Relaxed structures from a DFT study of a Ge vacancy near the interface of SiO2 on relaxed Si0.75Ge0.25(001)

They can include metastable forms and reference structures, such as a clean host or a free molecule. Learned potentials proposed many of the starting structures, and made any amorphous part.

A periodic cell (Ge23H4O72Si112, charge -4), relaxed in r2SCAN:
211
Lattice="10.9898 0 0 0 10.9898 0 0.0872 0.6446 30.3031" pbc="T T T"
H 2.721 8.348 0.019
O 10.638 5.233 0.093
O 10.926 0.397 0.294
O 5.304 9.137 0.43
O 3.515 10.979 0.391
Ge 6.616 1.234 0.577
Ge 1.739 7.331 0.593
Si 4.717 4.732 0.721
Si 6.588 6.299 0.729
Si 9.882 10.223 0.823
Si 0.967 1.552 0.862
Si 9.516 4.383 0.921
Si 2.751 0.429 1.835
Si 5.799 8.256 1.752
Si 2.912 5.716 1.924
Si 5.602 2.943 1.972
Si 0.119 8.527 1.966
Si 8.218 0.23 2.088
Si 10.848 2.996 2.22
Si 8.221 5.7 2.268
Si 4.161 1.644 3.304
Si 1.476 4.368 3.308
Si 4.247 7.136 3.267
Si 6.942 9.691 3.305
Si 1.562 9.854 3.273
Si 9.7 7.171 3.363
Si 9.54 1.583 3.522
Si 6.95 4.194 3.501
Ge 5.531 0.169 4.648
Ge 0.081 0.168 4.709
Si 2.837 3.017 4.72
Ge 0.09 5.733 4.714
Ge 5.531 5.683 4.737
Si 2.884 8.489 4.686
Si 8.335 8.472 4.762
Si 8.294 2.944 4.931
Ge 1.46 1.621 6.108
Ge 1.511 7.119 6.133
Si 4.191 9.825 6.116
Ge 6.866 1.565 6.212
Si 4.162 4.35 6.188
Si 9.703 4.362 6.165
Ge 6.958 7.078 6.159
Si 9.682 9.812 6.15
Si 2.838 0.218 7.493
Si 8.313 0.18 7.522
Si 0.081 2.987 7.512
Si 8.316 5.662 7.546
Si 0.057 8.454 7.511
Si 5.508 8.455 7.514
Si 5.579 3.052 7.596
Si 2.897 5.778 7.582
Si 9.682 1.589 8.841
Si 1.491 4.34 8.844
Si 1.451 9.822 8.842
Si 6.961 9.762 8.843
Si 4.17 1.637 8.861
Si 9.628 7.11 8.859
Si 6.897 4.469 9.012
Si 4.344 7.034 9.016
Si 8.32 2.976 10.158
Si 2.904 3.07 10.249
Ge 11.001 5.657 10.19
Si 2.841 8.442 10.159
Ge 0.034 11.161 10.233
Ge 5.543 11.168 10.193
Si 8.114 8.27 10.258
Ge 6.265 6.452 10.923
Si 4.34 4.531 11.46
Si 9.547 9.708 11.479
Ge 6.951 1.62 11.598
Ge 1.491 1.653 11.581
Si 9.62 4.292 11.617
Ge 1.452 7.045 11.572
Si 4.164 9.776 11.59
Si 8.116 5.737 12.719
Si 5.516 8.249 12.771
Si 10.928 8.387 12.848
Si 5.512 3.063 12.899
Si 2.818 5.583 12.932
Si 8.303 11.115 12.919
Si 2.85 11.195 12.922
Si 0.045 2.973 12.976
Si 1.35 9.777 14.088
Si 9.562 6.932 14.165
Si 4.064 7.072 14.241
Si 6.9 9.648 14.157
Si 4.263 1.618 14.251
Si 9.641 1.575 14.268
Si 6.899 4.424 14.271
Si 1.439 4.285 14.385
Si 2.614 8.403 15.521
Si 8.255 3.001 15.564
Si 8.309 8.357 15.569
Ge 0.057 11.139 15.595
Ge 5.674 11.124 15.577
Si 2.814 2.833 15.711
Ge 11.01 5.737 15.727
Ge 5.456 5.817 15.718
Ge 3.724 10.136 16.649
Si 1.995 0.819 16.798
Si 10.085 9.325 16.78
Si 7.097 1.548 16.936
Si 0.84 7.691 16.912
Si 4.201 4.242 17.025
Ge 9.719 4.136 17.094
Si 6.874 7.244 17.08
H 10.722 3.101 17.629
O 8.318 0.981 17.941
O 7.499 6.15 18.129
H 3.904 9.752 18.114
Si 5.461 2.62 18.185
O 3.301 5.041 18.222
O 6.31 8.399 18.162
O 9.702 9.748 18.363
O 1.827 0.677 18.491
O 1.077 7.588 18.594
O 4.34 1.501 18.663
Si 8.716 5.394 18.863
Si 8.829 10.92 19.034
O 0.867 5.09 19.33
Si 2.902 1.492 19.377
Si 2.361 4.514 19.416
O 2.228 2.939 19.461
O 9.734 6.543 19.452
O 6.05 3.129 19.636
Si 0.346 6.592 19.621
Si 6.465 9.052 19.618
O 7.496 10.286 19.716
O 9.727 0.674 20.201
O 8.064 4.712 20.215
O 5.022 9.585 20.187
Si 6.611 4.191 20.677
O 6.984 7.968 20.742
O 5.534 5.392 20.838
O 3.166 1.023 20.908
O 2.947 4.919 20.875
O 3.793 7.376 20.883
O 0.732 6.922 21.171
Si 4.11 5.878 21.393
Si 4.209 8.853 21.378
Si 10.287 11.291 21.665
O 2.889 9.637 21.87
O 9.993 9.719 21.882
O 0.88 0.48 21.954
O 6.763 3.439 22.107
Si 2.467 11.193 22.09
Si 6.748 8.016 22.338
O 5.277 8.664 22.614
Si 0.439 6.635 22.719
O 9.491 1.138 22.803
O 6.888 6.526 22.93
O 4.068 5.849 23.013
O 10.929 5.144 23.126
O 7.843 8.91 23.113
O 10.135 7.486 23.154
Si 9.45 8.922 23.16
O 3.007 0.608 23.566
Si 6.367 3.091 23.619
O 1.76 6.97 23.611
O 5.02 2.224 23.734
Si 9.088 1.838 24.199
O 7.522 2.165 24.24
Si 3.113 6.322 24.229
O 9.936 3.179 24.382
Si 10.055 4.773 24.444
Si 7.051 5.867 24.394
O 6.219 4.477 24.456
Si 3.956 1.392 24.617
O 8.607 5.484 24.56
O 9.868 9.556 24.553
O 2.8 5.034 25.139
O 3.89 7.409 25.142
O 3.048 2.454 25.421
O 9.367 0.917 25.489
O 6.488 6.942 25.48
O 4.678 11.432 25.728
O 10.851 5.19 25.778
Si 10.063 10.498 25.811
O 0.667 10.679 26.003
Si 3.181 3.869 26.18
Si 5.128 7.521 26.194
O 5.228 9.065 26.677
O 4.634 4.064 26.852
O 9.413 9.836 27.133
Si 4.506 10.479 27.053
O 2.914 10.268 27.26
O 2.185 3.892 27.421
Si 10.596 5.15 27.374
Si 1.441 10.876 27.413
O 4.868 6.596 27.489
O 9.096 5.658 27.704
O 1.378 1.445 27.758
O 10.74 3.622 27.943
Si 5.164 5.077 28.005
O 0.692 6.171 28.02
O 6.737 4.731 28.096
Si 1.2 2.956 28.275
O 5.063 11.099 28.448
O 0.638 10.029 28.523
Si 10.071 9.543 28.591
Si 7.971 5.45 28.856
O 10.116 7.99 28.962
O 4.458 4.915 29.44
Si 0.347 6.985 29.403
O 7.395 6.835 29.493
H 7.395 2.389 29.62
O 9.259 10.348 29.715
O 1.571 3.021 29.826
O 8.579 4.494 30.022
Si 5.082 11.246 30.117

A periodic cell (Ge23H4O72Si112, charge -4), relaxed in r2SCAN:
211
Lattice="10.9898 0 0 0 10.9898 0 0.0872 0.6446 30.3031" pbc="T T T"
H 2.682 8.305 0.027
O 10.563 5.227 0.11
O 10.894 0.368 0.297
O 5.252 9.1 0.438
O 3.467 10.944 0.379
Ge 6.579 1.198 0.587
Ge 1.696 7.296 0.609
Si 4.668 4.698 0.75
Si 6.54 6.257 0.769
Si 9.852 10.195 0.834
Si 0.933 1.526 0.867
Si 9.466 4.347 0.942
Si 2.709 0.385 1.834
Si 5.731 8.221 1.768
Si 2.85 5.673 1.943
Si 5.566 2.9 1.991
Si 0.082 8.498 1.979
Si 8.188 0.205 2.097
Si 10.809 2.963 2.223
Si 8.171 5.648 2.306
Si 4.112 1.595 3.307
Si 1.418 4.323 3.343
Si 4.183 7.091 3.285
Si 6.911 9.659 3.306
Si 1.525 9.821 3.285
Si 9.668 7.127 3.373
Si 9.514 1.552 3.535
Si 6.896 4.145 3.541
Ge 5.479 0.105 4.653
Ge 0.075 0.167 4.734
Si 2.776 2.942 4.731
Si 2.802 8.416 4.7
Ge 5.43 5.609 4.766
Ge 0.031 5.698 4.757
Si 8.307 8.443 4.762
Si 8.292 2.927 4.954
Ge 6.902 7.031 6.108
Si 4.125 9.759 6.109
Si 9.665 9.788 6.14
Ge 6.869 1.487 6.167
Ge 1.358 1.666 6.2
Si 4.01 4.311 6.229
Ge 1.511 6.987 6.204
Si 9.735 4.271 6.252
Si 2.791 0.184 7.457
Si 8.332 0.177 7.524
Si 5.463 2.912 7.478
Si 8.295 5.666 7.492
Si 0.029 8.4 7.476
Si 5.467 8.38 7.486
Si 0.339 3.277 7.768
Si 2.453 5.304 7.792
Si 9.747 1.683 8.725
Si 4.042 6.917 8.735
Si 6.889 4.281 8.818
Si 1.428 9.774 8.809
Si 6.904 9.762 8.781
Si 4.095 1.586 8.862
Si 9.654 7.026 8.859
Si 2.663 3.152 9.888
Ge 0.168 5.406 9.859
Si 8.329 2.939 10.147
Si 5.464 5.644 10.132
Si 8.26 8.425 10.141
Ge 0.039 0.217 10.156
Si 2.794 8.364 10.151
Ge 5.518 11.147 10.158
Ge 1.518 1.692 11.473
Si 4.102 4.233 11.451
Si 9.677 4.332 11.497
Ge 1.339 6.929 11.452
Ge 6.863 7.021 11.513
Si 4.138 9.755 11.532
Si 9.622 9.783 11.499
Ge 6.941 1.586 11.56
Si 10.966 8.366 12.808
Si 5.522 3.016 12.89
Si 11.025 2.972 12.901
Si 2.768 5.586 12.875
Si 8.266 5.625 12.869
Si 5.479 8.395 12.924
Si 8.319 11.147 12.919
Si 2.825 11.192 12.867
Si 1.357 9.77 14.061
Si 4.236 1.593 14.23
Si 4.042 7.018 14.24
Si 9.627 6.979 14.213
Si 6.952 9.726 14.232
Si 9.663 1.599 14.252
Si 1.428 4.258 14.344
Si 6.858 4.392 14.301
Si 2.62 8.405 15.501
Si 8.273 3.001 15.566
Si 8.322 8.363 15.605
Ge 0.063 11.133 15.574
Ge 5.66 11.162 15.603
Si 2.798 2.819 15.692
Ge 0.055 5.723 15.735
Ge 5.434 5.803 15.741
Ge 3.726 10.129 16.649
Si 1.991 0.808 16.792
Si 10.11 9.333 16.795
Si 7.097 1.57 16.949
Si 0.863 7.685 16.918
Si 4.169 4.229 17.024
Ge 9.729 4.139 17.103
Si 6.864 7.236 17.089
H 10.727 3.098 17.635
O 8.313 0.981 17.942
O 7.491 6.134 18.125
H 3.907 9.731 18.11
Si 5.447 2.628 18.193
O 3.259 5.023 18.211
O 6.299 8.387 18.167
O 9.721 9.763 18.371
O 1.829 0.661 18.485
O 1.086 7.568 18.597
O 4.332 1.503 18.667
Si 8.712 5.394 18.87
Si 8.826 10.922 19.039
O 0.843 5.078 19.344
Si 2.891 1.482 19.381
Si 2.337 4.498 19.421
O 9.726 6.553 19.443
O 2.203 2.924 19.462
O 6.04 3.144 19.634
Si 0.338 6.587 19.631
Si 6.455 9.043 19.624
O 7.491 10.274 19.704
O 9.71 0.679 20.21
O 8.057 4.715 20.22
O 5.01 9.578 20.185
Si 6.601 4.196 20.688
O 6.971 7.962 20.747
O 5.523 5.396 20.847
O 3.158 1.014 20.909
O 2.94 4.907 20.868
O 3.776 7.37 20.877
O 0.718 6.915 21.179
Si 4.093 5.874 21.397
Si 4.191 8.846 21.375
Si 10.273 11.292 21.674
O 0.868 0.48 21.946
O 2.871 9.631 21.862
O 9.977 9.72 21.885
O 6.747 3.43 22.106
Si 2.453 11.187 22.093
Si 6.73 8.011 22.345
O 5.258 8.658 22.612
Si 0.416 6.63 22.73
O 9.479 1.138 22.809
O 6.869 6.524 22.939
O 4.037 5.846 23.014
O 10.909 5.14 23.14
O 10.104 7.479 23.143
O 7.822 8.915 23.11
Si 9.429 8.921 23.162
O 2.991 0.598 23.567
Si 6.349 3.081 23.622
O 1.735 6.973 23.619
O 5.01 2.2 23.73
Si 9.076 1.833 24.209
O 7.512 2.17 24.244
Si 3.086 6.315 24.238
O 9.931 3.169 24.394
O 6.186 4.469 24.45
Si 7.026 5.855 24.401
Si 10.034 4.764 24.459
Si 3.94 1.381 24.623
O 8.579 5.462 24.557
O 9.851 9.545 24.556
O 2.765 5.026 25.14
O 3.87 7.397 25.148
O 3.033 2.453 25.411
O 9.345 0.903 25.491
O 6.464 6.926 25.489
O 4.654 11.422 25.735
O 10.814 5.19 25.796
Si 10.041 10.484 25.819
O 0.645 10.662 26.004
Si 3.149 3.862 26.185
Si 5.104 7.507 26.206
O 5.21 9.053 26.673
O 4.599 4.064 26.858
O 9.386 9.824 27.136
Si 4.481 10.462 27.059
O 2.89 10.24 27.254
O 2.148 3.872 27.419
Si 10.556 5.124 27.394
Si 1.419 10.853 27.418
O 4.839 6.588 27.501
O 9.056 5.63 27.726
O 1.365 1.425 27.753
O 10.704 3.587 27.936
Si 5.129 5.068 28.023
O 0.658 6.13 28.048
O 6.7 4.715 28.105
Si 1.167 2.931 28.277
O 0.611 10.011 28.525
O 5.037 11.074 28.454
Si 10.043 9.524 28.596
Si 7.931 5.423 28.881
O 10.087 7.968 28.945
Si 0.303 6.96 29.421
O 4.424 4.903 29.456
O 7.352 6.802 29.531
H 7.35 2.344 29.621
O 9.23 10.322 29.721
O 1.533 2.997 29.827
O 8.534 4.454 30.036
Si 5.041 11.213 30.127

A periodic cell (Ge23H4O72Si112, charge -3, net moment 1 μB), relaxed in r2SCAN:
211
Lattice="10.9898 0 0 0 10.9898 0 0.0872 0.6446 30.3031" pbc="T T T"
H 2.709 8.325 0.037
O 10.608 5.234 0.111
O 10.908 0.368 0.297
O 5.282 9.11 0.429
O 3.494 10.944 0.383
Ge 6.595 1.204 0.572
Ge 1.716 7.306 0.586
Si 4.689 4.702 0.719
Si 6.565 6.263 0.745
Si 9.862 10.194 0.813
Si 0.949 1.527 0.851
Si 9.494 4.356 0.916
Si 5.761 8.226 1.748
Si 2.729 0.392 1.821
Si 2.875 5.682 1.916
Si 5.574 2.905 1.964
Si 0.098 8.495 1.959
Si 8.197 0.202 2.078
Si 10.821 2.962 2.206
Si 8.199 5.656 2.278
Si 4.134 1.598 3.293
Si 1.439 4.327 3.299
Si 4.209 7.097 3.259
Si 6.928 9.66 3.3
Si 1.536 9.824 3.266
Si 9.678 7.138 3.357
Si 9.522 1.551 3.511
Si 6.915 4.154 3.495
Ge 5.491 0.102 4.646
Ge 0.061 0.139 4.703
Si 2.791 2.958 4.694
Ge 5.496 5.644 4.722
Ge 0.045 5.688 4.713
Si 2.857 8.454 4.675
Si 8.322 8.443 4.757
Si 8.266 2.905 4.915
Ge 1.431 1.575 6.116
Si 4.118 4.29 6.139
Ge 6.937 7.042 6.129
Ge 1.462 7.091 6.103
Si 4.153 9.768 6.132
Si 9.671 9.781 6.146
Ge 6.857 1.488 6.168
Si 9.663 4.313 6.173
Si 2.822 0.18 7.503
Si 5.492 2.919 7.512
Si 0.052 2.952 7.513
Si 8.277 5.647 7.539
Si 2.788 5.674 7.51
Si 0.045 8.43 7.512
Si 5.506 8.396 7.511
Si 8.301 11.134 7.518
Si 9.656 1.564 8.845
Si 6.908 9.77 8.841
Si 4.075 1.639 8.892
Si 1.484 4.243 8.867
Si 6.843 4.316 8.889
Si 4.222 6.947 8.907
Si 9.64 7.06 8.857
Si 1.452 9.778 8.855
Si 8.279 2.942 10.188
Ge 0.043 5.629 10.193
Si 2.839 8.382 10.201
Si 8.235 8.399 10.212
Ge 0.08 11.192 10.241
Ge 5.517 11.203 10.194
Si 3.072 3.252 10.339
Si 5.248 5.321 10.374
Ge 1.563 1.731 11.52
Ge 6.773 6.93 11.468
Si 9.616 9.771 11.526
Ge 6.837 1.699 11.648
Si 9.632 4.272 11.602
Ge 1.533 6.923 11.623
Si 4.166 9.785 11.583
Si 5.299 3.322 12.785
Si 3.007 5.362 12.882
Si 8.232 5.664 12.903
Si 5.493 8.369 12.938
Si 10.997 8.373 12.853
Si 2.859 11.237 12.913
Si 8.294 11.182 12.928
Si 0.079 2.976 12.975
Si 1.383 9.801 14.088
Si 4.277 1.714 14.207
Si 9.634 6.989 14.236
Si 6.95 9.735 14.232
Si 9.66 1.607 14.278
Si 6.819 4.391 14.302
Si 4.038 6.992 14.253
Si 1.475 4.307 14.384
Si 2.643 8.418 15.512
Si 8.264 3.025 15.573
Si 8.328 8.389 15.613
Ge 0.074 11.151 15.592
Ge 5.666 11.21 15.571
Si 2.809 2.84 15.72
Ge 0.056 5.739 15.76
Ge 5.463 5.833 15.765
Ge 3.748 10.162 16.636
Si 2.012 0.83 16.804
Si 10.114 9.353 16.806
Si 0.869 7.712 16.923
Si 7.105 1.579 16.951
Si 4.196 4.246 17.043
Ge 9.724 4.154 17.118
Si 6.88 7.26 17.109
H 10.726 3.112 17.638
O 8.327 0.986 17.929
O 7.509 6.166 18.148
H 3.953 9.77 18.094
Si 5.467 2.635 18.21
O 3.292 5.051 18.226
O 6.316 8.421 18.171
O 9.724 9.774 18.38
O 1.844 0.673 18.491
O 1.102 7.595 18.597
O 4.351 1.513 18.683
Si 8.725 5.416 18.889
Si 8.833 10.941 19.043
O 0.866 5.101 19.332
Si 2.905 1.498 19.387
Si 2.358 4.518 19.424
O 2.224 2.943 19.453
O 9.748 6.571 19.452
O 6.079 3.143 19.644
Si 0.36 6.607 19.63
Si 6.464 9.071 19.632
O 7.496 10.305 19.714
O 9.723 0.704 20.205
O 8.074 4.738 20.24
O 5.016 9.596 20.189
Si 6.622 4.204 20.699
O 5.533 5.395 20.847
O 6.982 7.986 20.751
O 3.157 1.03 20.916
O 2.948 4.919 20.879
O 3.796 7.379 20.881
O 0.746 6.934 21.176
Si 4.108 5.882 21.4
Si 4.2 8.858 21.379
Si 10.277 11.304 21.669
O 2.876 9.639 21.861
O 9.969 9.731 21.866
O 0.87 0.483 21.959
O 6.769 3.442 22.121
Si 2.456 11.193 22.094
Si 6.739 8.027 22.348
O 5.267 8.675 22.617
Si 0.437 6.648 22.723
O 9.479 1.144 22.808
O 6.873 6.535 22.936
O 4.057 5.855 23.019
O 10.929 5.156 23.129
O 10.126 7.496 23.139
O 7.833 8.918 23.124
Si 9.441 8.933 23.151
O 3.001 0.603 23.568
Si 6.364 3.091 23.633
O 1.752 6.986 23.622
O 5.014 2.225 23.741
Si 9.082 1.842 24.205
Si 3.102 6.327 24.236
O 7.514 2.163 24.258
O 9.926 3.186 24.375
Si 10.047 4.778 24.44
Si 7.045 5.87 24.397
O 6.215 4.479 24.464
O 9.877 9.571 24.537
Si 3.946 1.391 24.618
O 8.602 5.494 24.557
O 2.778 5.037 25.141
O 3.884 7.406 25.154
O 3.033 2.453 25.417
O 9.376 0.925 25.496
O 6.485 6.939 25.491
O 4.662 11.432 25.734
O 10.837 5.184 25.783
Si 10.064 10.5 25.804
O 0.668 10.667 26.007
Si 3.162 3.868 26.175
Si 5.124 7.518 26.199
O 5.229 9.062 26.681
O 4.615 4.065 26.847
Si 4.497 10.47 27.05
O 9.407 9.828 27.121
O 2.91 10.247 27.276
O 2.171 3.882 27.422
Si 10.579 5.129 27.374
Si 1.437 10.858 27.419
O 4.863 6.597 27.501
O 9.081 5.642 27.716
O 1.378 1.427 27.771
O 10.724 3.6 27.944
Si 5.147 5.073 28
O 0.676 6.142 28.035
O 6.717 4.716 28.104
Si 1.188 2.94 28.271
O 5.059 11.088 28.448
O 0.626 10.012 28.528
Si 10.058 9.528 28.576
Si 7.952 5.43 28.858
O 10.098 7.975 28.954
O 4.439 4.905 29.439
Si 0.32 6.967 29.4
O 7.377 6.811 29.517
H 7.379 2.365 29.623
O 9.241 10.322 29.709
O 1.552 3.006 29.827
O 8.558 4.467 30.023
Si 5.063 11.218 30.108

A periodic cell (Ge23H4O72Si112, charge -3, net moment 1 μB), relaxed in r2SCAN:
211
Lattice="10.9898 0 0 0 10.9898 0 0.0872 0.6446 30.3031" pbc="T T T"
H 2.74 8.312 0.016
O 10.634 5.215 0.094
O 10.934 0.364 0.309
O 5.309 9.104 0.428
O 3.511 10.933 0.383
Ge 6.616 1.2 0.569
Ge 1.747 7.304 0.585
Si 4.719 4.711 0.742
Si 6.601 6.269 0.771
Si 9.888 10.188 0.827
Si 0.979 1.519 0.868
Si 9.521 4.354 0.92
Si 2.76 0.381 1.832
Si 5.78 8.232 1.763
Si 2.901 5.692 1.932
Si 5.603 2.899 1.969
Si 0.132 8.49 1.966
Si 8.218 0.199 2.08
Si 10.85 2.965 2.216
Si 8.25 5.659 2.297
Si 4.164 1.589 3.298
Si 1.465 4.332 3.316
Si 4.232 7.101 3.281
Si 6.956 9.659 3.308
Si 1.568 9.812 3.283
Si 9.737 7.139 3.388
Si 9.545 1.547 3.509
Si 6.943 4.156 3.494
Ge 0.079 0.131 4.703
Si 2.828 2.963 4.697
Ge 5.526 5.637 4.735
Si 2.887 8.451 4.712
Ge 5.499 11.071 4.656
Ge 0.14 5.719 4.773
Si 8.344 8.428 4.76
Si 8.292 2.904 4.91
Ge 6.891 1.464 6.148
Ge 1.454 1.576 6.101
Ge 6.904 7.098 6.146
Si 9.701 9.763 6.146
Si 4.109 4.316 6.163
Si 9.698 4.321 6.152
Ge 1.624 7.043 6.234
Si 4.227 9.715 6.173
Si 5.506 2.912 7.454
Si 0.079 2.965 7.496
Si 8.285 5.67 7.479
Si 0.1 8.417 7.507
Si 2.821 11.124 7.463
Si 8.302 11.102 7.51
Si 5.332 8.198 7.651
Si 3.158 5.804 7.764
Si 6.844 9.7 8.73
Si 4.135 1.559 8.819
Si 9.64 1.587 8.792
Si 1.515 4.35 8.757
Si 6.815 4.355 8.812
Si 9.644 7.061 8.822
Si 1.508 9.738 8.878
Si 5.176 5.824 9.824
Si 8.26 2.978 10.144
Si 3.004 8.279 10.06
Si 8.216 8.422 10.139
Si 2.785 2.957 10.163
Ge 0.052 5.648 10.159
Ge 5.52 11.123 10.16
Ge 0.031 11.155 10.169
Ge 6.717 6.996 11.392
Si 4.155 4.38 11.451
Ge 1.457 7.104 11.517
Si 4.087 9.771 11.531
Si 9.579 9.773 11.509
Ge 1.422 1.608 11.587
Ge 6.909 1.597 11.562
Si 9.614 4.302 11.552
Si 8.187 5.69 12.827
Si 10.933 8.399 12.842
Si 5.502 3.051 12.877
Si 2.758 5.626 12.909
Si 5.461 8.421 12.895
Si 2.834 11.193 12.92
Si 8.292 11.163 12.92
Si 10.996 2.987 12.962
Si 1.339 9.789 14.095
Si 9.577 7.003 14.207
Si 6.924 9.738 14.223
Si 4.217 1.644 14.25
Si 9.627 1.6 14.28
Si 6.842 4.419 14.289
Si 4.048 7.056 14.254
Si 1.415 4.295 14.369
Si 2.61 8.423 15.522
Si 8.243 3.023 15.571
Si 8.292 8.391 15.608
Ge 0.046 11.152 15.597
Ge 5.644 11.187 15.597
Si 2.781 2.858 15.717
Ge 5.434 5.825 15.745
Ge 11.004 5.753 15.729
Ge 3.712 10.16 16.656
Si 1.978 0.838 16.805
Si 10.083 9.348 16.802
Si 0.839 7.707 16.921
Si 7.081 1.583 16.958
Si 4.166 4.253 17.041
Ge 9.706 4.162 17.101
Si 6.849 7.267 17.102
H 10.708 3.112 17.604
O 8.312 0.995 17.927
O 7.489 6.162 18.122
H 3.903 9.77 18.116
Si 5.436 2.637 18.208
O 3.279 5.067 18.227
O 6.274 8.408 18.177
O 9.696 9.772 18.375
O 1.812 0.694 18.491
O 1.07 7.588 18.592
O 4.322 1.506 18.662
Si 8.701 5.416 18.875
Si 8.811 10.942 19.043
O 0.849 5.099 19.329
Si 2.885 1.502 19.389
Si 2.347 4.53 19.429
O 9.724 6.563 19.446
O 2.221 2.954 19.452
O 6.026 3.151 19.645
Si 0.336 6.602 19.635
Si 6.439 9.068 19.634
O 7.466 10.308 19.695
O 9.701 0.695 20.207
O 8.047 4.722 20.211
O 4.996 9.599 20.196
Si 6.596 4.205 20.696
O 6.971 7.99 20.749
O 5.52 5.406 20.848
O 3.149 1.031 20.913
O 2.934 4.932 20.881
O 3.778 7.387 20.894
O 0.724 6.93 21.177
Si 4.096 5.89 21.411
Si 4.189 8.864 21.395
Si 10.267 11.301 21.672
O 0.862 0.495 21.943
O 2.869 9.649 21.878
O 9.975 9.726 21.87
O 6.759 3.441 22.111
Si 2.446 11.205 22.101
Si 6.736 8.028 22.351
O 5.264 8.676 22.622
Si 0.429 6.644 22.731
O 9.469 1.138 22.81
O 6.878 6.535 22.93
O 4.051 5.853 23.026
O 10.924 5.152 23.133
O 10.12 7.495 23.146
O 7.832 8.924 23.117
Si 9.44 8.934 23.159
O 2.986 0.625 23.572
Si 6.358 3.092 23.627
O 1.75 6.984 23.617
O 5.01 2.225 23.726
Si 9.075 1.838 24.21
Si 3.098 6.329 24.246
O 7.509 2.166 24.25
O 9.925 3.179 24.371
Si 10.046 4.771 24.448
Si 7.044 5.87 24.395
O 6.208 4.482 24.453
O 9.87 9.571 24.544
Si 3.946 1.402 24.621
O 8.599 5.486 24.555
O 2.776 5.045 25.154
O 3.884 7.412 25.153
O 3.047 2.47 25.423
O 9.363 0.919 25.498
O 6.483 6.943 25.481
O 4.668 11.439 25.726
O 10.837 5.176 25.786
Si 10.062 10.499 25.814
O 0.666 10.678 26.003
Si 3.172 3.88 26.192
Si 5.127 7.526 26.199
O 5.237 9.071 26.664
O 4.628 4.086 26.856
Si 4.505 10.477 27.047
O 9.415 9.825 27.131
O 2.916 10.255 27.256
O 2.185 3.885 27.438
Si 10.591 5.133 27.383
Si 1.444 10.864 27.414
O 4.873 6.612 27.503
O 9.094 5.646 27.723
O 1.385 1.433 27.762
O 10.739 3.605 27.953
Si 5.162 5.091 28.015
O 0.694 6.151 28.022
O 6.732 4.733 28.107
Si 1.2 2.941 28.284
O 5.067 11.085 28.445
O 0.641 10.013 28.522
Si 10.075 9.526 28.587
Si 7.969 5.438 28.872
O 10.12 7.973 28.959
Si 0.346 6.965 29.402
O 4.461 4.928 29.454
O 7.398 6.817 29.533
H 7.397 2.356 29.615
O 9.265 10.323 29.719
O 1.573 2.996 29.836
O 8.573 4.469 30.031
Si 5.082 11.212 30.111
